Relaxed surfaces of In2SnBr6 (R3)

Miller indices refer to the conventional cell with roughly a = 6.9 Å, c = 22.6 Å. A slab's termination, or an adsorbate's site, needn't be the most stable one. Unless it was free, the lattice is the bulk crystal's, which may come from another functional.

A (0001) slab (12 Br, 4 In and 2 Sn atoms), relaxed in r2SCAN+rVV10 with the first 8 atoms held:
18
Lattice="6.9405 0 0 -3.4703 6.0107 0 0 0 25.9113" pbc="T T F"
In 0 0 10.65
Br 2.461 0.057 11.39
Br 5.661 2.103 11.39
Br 2.289 3.851 11.39
Br 4.765 0.076 14.521
Br 1.154 1.846 14.521
Br 4.492 4.088 14.521
In 0 4.007 15.309
Br 4.502 0.103 7.095
Br 1.308 2.06 7.095
Br 4.6 3.848 7.095
In 0 0 7.956
Sn 3.47 2.004 9.204
Sn 0 0 16.698
In 0 4.007 18.001
Br 2.166 0.06 18.835
Br 5.806 1.846 18.835
Br 2.439 4.105 18.835

A (11-26) slab (30 Br, 10 In and 5 Sn atoms), relaxed in r2SCAN+rVV10 with the first 27 atoms held:
45
Lattice="10.8752 0 0 -4.4294 11.1756 0 0 0 30.8999" pbc="T T F"
In -0.391 4.156 12.014
Br 7.115 9.198 12.217
Br 8.42 5.662 12.313
Br 9.892 1.684 12.415
Sn -0.98 8.232 12.915
Br 3.521 3.444 13.44
Br 1.887 7.382 13.512
Br 0.38 10.865 13.637
In 1.429 4.877 13.863
In 6.055 8.866 14.538
Br 7.115 2.733 14.74
Br 3.99 10.371 14.836
Br 5.463 6.394 14.938
Sn 9.895 1.767 15.439
Br 1.887 0.916 16.035
Br -0.908 8.154 15.963
Br 0.38 4.4 16.16
In -3 9.587 16.386
In 6.055 2.4 17.061
Br 2.686 7.443 17.263
Br 3.99 3.906 17.359
Br 1.033 11.104 17.462
Sn 5.466 6.477 17.962
Br 9.967 1.689 18.487
Br 8.333 5.626 18.559
Br 6.826 9.11 18.683
In 7.875 3.121 18.909
Br -0.673 10.937 6.969
In -0.18 10.525 9.346
Br 0.556 4.288 9.645
Br -1.029 8.129 9.958
Br 2.362 1.068 10.579
Sn 3.543 3.446 10.633
Br 6.227 2.551 11.043
Br 3.776 9.886 11.14
In 1.606 11.086 11.317
In 1.63 6.852 19.601
Br 0.777 4.53 19.796
Br -0.318 8.646 19.834
Br 3.52 10.181 20.313
Sn 1.036 11.115 20.266
Br 5.576 6.439 20.925
Br 7.081 2.596 21.273
In 3.34 7.637 21.561
Br 3.462 8.286 23.932

A (2-1-13) slab (24 Br, 8 In and 4 Sn atoms), relaxed in r2SCAN+rVV10 with the first 12 atoms held:
36
Lattice="8.3726 0 0 2.8767 11.6721 0 0 0 27.884" pbc="T T F"
In 8.125 10.378 11.781
Sn 4.996 2.896 12.371
In 5.761 10.961 12.931
Br 7.741 2.117 13.446
Br 8.802 6.245 13.536
Br 9.781 9.912 13.691
Br 4.035 5.112 14.191
Br 3.188 1.44 14.31
Br 5.109 8.98 14.438
In 8.125 4.188 14.92
Sn 7.872 8.377 15.509
In 5.761 4.771 16.069
Br 6.854 2.851 6.857
Br 6.022 6.884 7.238
Br 9.46 5.767 7.92
In 5.658 4.421 8.327
In 3.101 4.948 9.1
Sn 5.32 8.852 9.074
Br 7.836 8.301 10.182
Br 5.957 0.716 10.316
Br 3.822 7.225 10.601
Br 6.797 4.554 10.681
Br 2.376 3.491 11.13
Br 3.98 11.097 11.099
Br 2.162 7.683 16.663
Br 1.411 3.62 16.777
Br 8.02 0.094 17.102
Br 7.014 10.53 17.406
Br 5.987 6.886 17.508
Br 5.018 2.795 17.66
In 10.688 9.417 18.588
Sn 7.481 2.135 18.775
In 8.266 9.943 19.664
Br 4.416 9.338 19.874
Br 5.885 0.778 20.57
Br 7.284 8.975 21.716

A (11-20) slab (24 Br, 8 In and 4 Sn atoms), relaxed in r2SCAN+rVV10 with the first 16 atoms held:
36
Lattice="8.3726 0 0 2.6191 10.5551 0 0 0 29.6599" pbc="T T F"
Br 1.988 3.543 11.908
Br 8.545 6.874 12.079
In 0.008 0.004 13.089
In 2.372 1.293 13.089
Sn 7.615 4.151 13.089
Br 4.851 4.834 14.111
Br 6.655 1.525 14.242
Br 2.931 8.356 14.383
Br 9.524 5.078 15.279
Br 7.484 8.821 15.378
Br 3.049 1.597 15.549
In 5.504 5.282 16.559
In 7.868 6.571 16.559
Sn 4.738 9.428 16.559
Br 10.347 10.111 17.581
Br 3.778 6.802 17.713
Br 4.866 4.402 7.27
Br 2.274 6.989 8.272
Br 7.277 8.872 8.387
In 6.32 5.071 9.147
In 8.467 6.733 9.472
Sn 4.765 9.158 9.644
Br 10.255 9.891 10.74
Br 6.168 3.064 10.808
Br 4.867 6.795 10.893
Br 6.551 10.392 11.581
Br 5.387 3.08 17.984
Br 0.863 3.077 18.472
Br 6.488 10.404 18.762
Br 8.499 6.843 18.995
Sn 7.148 3.884 19.966
In 2.591 10.207 20.146
In 2.172 1.263 20.185
Br 6.562 1.385 21.086
Br 3.295 3.015 21.549
Br 2.288 8.17 21.518

A (11-23) slab (24 Br, 8 In and 4 Sn atoms), relaxed in r2SCAN+rVV10 with the first 18 atoms held:
36
Lattice="8.3726 0 0 2.8767 11.6721 0 0 0 29.9953" pbc="T T F"
In 2.627 7.607 12.858
Br 5.668 4.692 13.166
Br 6.647 8.84 13.256
Br 4.607 0.869 13.411
Br 8.426 1.967 13.446
Sn 4.738 11.213 13.419
Br 10.347 9.993 13.566
Br 9.274 5.89 13.693
In 4.991 7.024 14.008
In 8.123 2.125 15.997
Br 5.668 10.882 16.304
Br 3.77 3.359 16.394
Br 4.607 7.06 16.549
Sn 1.861 5.732 16.557
Br 8.426 8.157 16.585
Br 7.47 4.512 16.704
Br 6.397 0.409 16.831
In 2.114 1.542 17.146
Br 1.781 2.011 7.409
In 2.78 1.23 9.525
Br 6.634 2.558 10.238
Br 8.834 9.963 10.186
Br 2.894 7.251 10.318
Sn 4.882 4.866 10.479
Br 3.87 11.334 10.642
In 5.061 0.52 10.83
Br 2.607 3.592 11.053
Br 3.139 9.739 19.064
In 7.904 8.154 19.167
Br 2.574 5.337 19.359
Sn 7.207 0.271 19.507
Br 1.907 1.499 19.687
Br 7.585 10.731 19.778
Br 5.776 7.107 19.898
In 10.241 7.619 20.451
Br 2.915 7.774 22.672

A (2-1-16) slab (30 Br, 10 In and 5 Sn atoms), relaxed in r2SCAN+rVV10 with the first 24 atoms held:
45
Lattice="10.8752 0 0 -4.4294 11.1756 0 0 0 29.2023" pbc="T T F"
Br 2.37 0.852 11.741
Br 1.066 4.651 11.939
Sn 3.846 5.835 12.079
Br 6.713 6.865 12.217
Br 5.206 10.852 12.289
Br 8.347 3.247 12.413
In 4.435 1.758 12.98
In 6.256 8.945 13.655
Br 2.37 7.318 14.264
Br 3.843 3.848 14.36
Br 1.066 11.117 14.462
Sn 8.275 1.125 14.603
Br 0.268 2.155 14.74
Br -1.24 6.142 14.812
Br -2.528 9.712 14.937
In 4.435 8.224 15.504
In -0.19 4.235 16.178
Br 6.8 2.608 16.787
Br 3.843 10.313 16.883
Br 5.495 6.407 16.986
Sn -2.6 7.59 17.126
Br 3.19 1.432 17.335
Br 0.268 8.62 17.263
Br 1.901 5.002 17.46
Br 3.631 6.235 6.429
Br 0.92 9.079 7.3
In 2.192 6.915 8.309
Br 8.752 5.344 9.279
Sn -0.332 10.486 9.343
Br 6.633 0.455 9.618
Br 5.176 4.411 9.617
In 0.18 6.002 9.907
Br 3.689 8.049 10.161
In 6.198 2.61 11.138
Br -0.19 8.494 11.161
In 8.817 3.65 18.02
Br 6.978 9.411 18.917
In -0.001 10.638 18.894
Br -0.604 1.86 19.399
Sn 2.027 2.779 19.488
Br 8.074 5.509 19.584
Br 6.492 0.536 19.81
In -1.917 9.832 20.661
Br 1.92 0.979 21.769
Br -2.182 8.144 22.439

A (4-2-23) slab (42 Br, 14 In and 7 Sn atoms), relaxed in r2SCAN+rVV10 with the first 27 atoms held:
63
Lattice="12.0214 0 0 2.0036 15.1067 0 0 0 28.2808" pbc="T T F"
In 12.021 4.224 12.131
Br 10.099 8.226 12.236
Sn 8.014 2.88 12.448
Br 1.846 8.256 12.365
Br 12.12 12.601 12.404
Br 6.087 8.289 12.501
Br 7.858 12.624 12.5
In 12.021 1.603 12.749
Br 4.064 12.664 12.667
In 10.018 12.176 13.82
Br 6.092 1.071 13.925
Br 9.86 1.101 14.053
Br 8.113 5.447 14.093
Sn 6.011 10.832 14.137
Br 2.08 1.134 14.19
Br 3.851 5.469 14.189
Br 12.079 5.509 14.356
In 10.018 9.555 14.438
In 6.011 5.021 15.508
Br 4.088 9.023 15.614
Br 7.857 9.053 15.742
Sn 2.004 3.677 15.825
Br 6.11 13.399 15.781
Br 12.097 9.086 15.879
Br 1.847 13.421 15.878
Br 10.075 13.461 16.045
In 6.011 2.4 16.127
Br 8.507 14.355 7.252
Br 3.916 3.85 7.411
Br 7.584 5.748 7.412
In 6.374 3.914 8.522
In 6.56 1.204 8.752
Br 5.488 12.859 8.779
Sn 2.235 2.273 9.004
Br 4.058 7.172 9.004
Br 1.701 11.663 9.239
In 4.14 11.492 10.332
Br 4.23 1.125 10.357
Br 0.322 0.206 10.629
Br 2.1 4.594 10.591
Br 8.159 0.527 10.713
Br 9.923 4.767 10.738
In 4.155 8.814 10.865
Sn 12.196 10.065 10.994
Br 6.009 4.512 11.055
Sn 12.255 11.59 17.317
In 4.117 12.961 17.38
Br 3.87 1.878 17.462
Br 12.13 2.278 17.528
Br 9.741 5.225 17.486
Br 1.894 6.227 17.471
Br 6.051 6.28 17.708
Br 7.952 1.746 17.794
In 4.317 10.304 17.902
Br 1.875 10.011 18.953
In 11.897 5.965 19.113
Sn 7.997 4.147 19.21
Br 3.776 14.511 19.282
Br 5.812 9.283 19.597
Br 10.876 8.105 19.848
In 12.264 3.397 19.936
Br 9.841 2.695 20.795
Br 1.856 2.336 21.467

A (2-1-13) slab (48 Br, 16 In and 8 Sn atoms), relaxed in r2SCAN+rVV10 with the first 30 atoms held:
72
Lattice="12.0214 0 0 -4.0071 16.2586 0 0 0 26.8927" pbc="T T F"
Br 1.905 4.082 11.384
Br -0.099 12.212 11.384
Br 6.167 4.04 11.474
Br 4.163 12.169 11.474
Br 9.961 3.967 11.629
Br 7.957 12.096 11.629
Br 5.929 0.268 12.129
Br 3.926 8.397 12.129
Br 2.161 0.212 12.248
Br 0.157 8.341 12.248
Br 9.942 0.152 12.375
Br 7.938 8.281 12.375
In 4.007 4.205 12.857
In 2.004 12.334 12.857
Sn 8.014 5.453 13.446
Sn 6.011 13.582 13.446
In 4.007 6.64 14.007
In 2.004 14.769 14.007
Br 7.915 2.601 14.522
Br 5.912 10.73 14.522
Br 0.156 2.559 14.612
Br -1.847 10.688 14.612
Br 3.95 2.486 14.767
Br 1.946 10.615 14.767
Br 9.937 6.916 15.267
Br 7.933 15.045 15.267
Br 6.168 6.86 15.386
Br 4.164 14.989 15.386
Br 1.927 6.8 15.513
Br -0.076 14.929 15.513
In 4.359 8.269 6.983
Sn 7.802 8.939 7.486
Br 6.678 12.431 7.769
Br 8.166 6.09 7.858
Br 0.141 5.38 8.153
Br -1.754 13.697 8.305
Br 4.042 5.812 8.449
Br 2.16 9.241 8.486
Br 2.404 14.436 8.834
Br 8.643 1.714 8.903
Br 4.239 1.512 8.969
Br 0.208 1.836 9.082
Br -2.165 9.946 9.063
Br 6.085 9.017 9.394
In 6.533 0.641 9.453
In 7.853 13.732 9.578
In 10.127 5.711 9.667
Sn 2.099 6.904 10.005
Sn -0.254 14.87 10.289
In 7.973 16.249 10.74
In -1.974 8.085 10.943
In 8.047 11.002 15.907
In 10.02 2.638 16.122
Sn 1.642 4.221 16.675
Sn 0.138 11.986 16.814
In 9.787 5.14 17.228
In 8.193 13.353 17.212
In 4.501 2.217 17.443
Br 10.244 0.794 17.824
Br 6.605 1.098 17.898
Br 7.997 9.24 17.889
Br 4.217 9.593 17.888
Br 2.215 1.381 18.036
Br 4.296 4.694 18.02
Br 0.207 9.639 18.238
Br 2.182 13.004 18.273
Br 0.093 5.573 18.545
Br -1.88 13.829 18.751
Br 8.092 5.776 18.947
Br 6.06 13.013 18.859
Sn 6.09 10.307 19.535
In 2.225 10.678 19.996

A (0001) slab (18 Br, 6 In and 3 Sn atoms), relaxed in r2SCAN+rVV10 with the first 9 atoms held:
27
Lattice="6.9405 0 0 -3.4703 6.0107 0 0 0 33.2627" pbc="T T F"
Br 4.765 0.076 14.521
Br 1.154 1.846 14.521
Br 4.492 4.088 14.521
In 0 4.007 15.309
Sn 0 0 16.621
In 0 4.007 18.002
Br 2.19 0.099 18.741
Br 5.76 1.847 18.741
Br 2.461 4.064 18.741
Br 4.506 0.098 7.075
Br 1.302 2.059 7.075
Br 4.603 3.854 7.075
In 0 0 7.945
Sn 3.47 2.004 9.175
In 0 0 10.642
Br 2.472 0.062 11.365
Br 5.651 2.11 11.365
Br 2.288 3.839 11.365
Br 1.011 2.091 21.898
Br -2.165 4.089 21.898
Br 1.154 5.841 21.898
In 3.47 2.004 22.666
Sn 0 4.007 24.076
In 3.47 2.004 25.36
Br -1.032 2.098 26.204
Br 2.169 4.068 26.204
Br -1.137 5.855 26.204
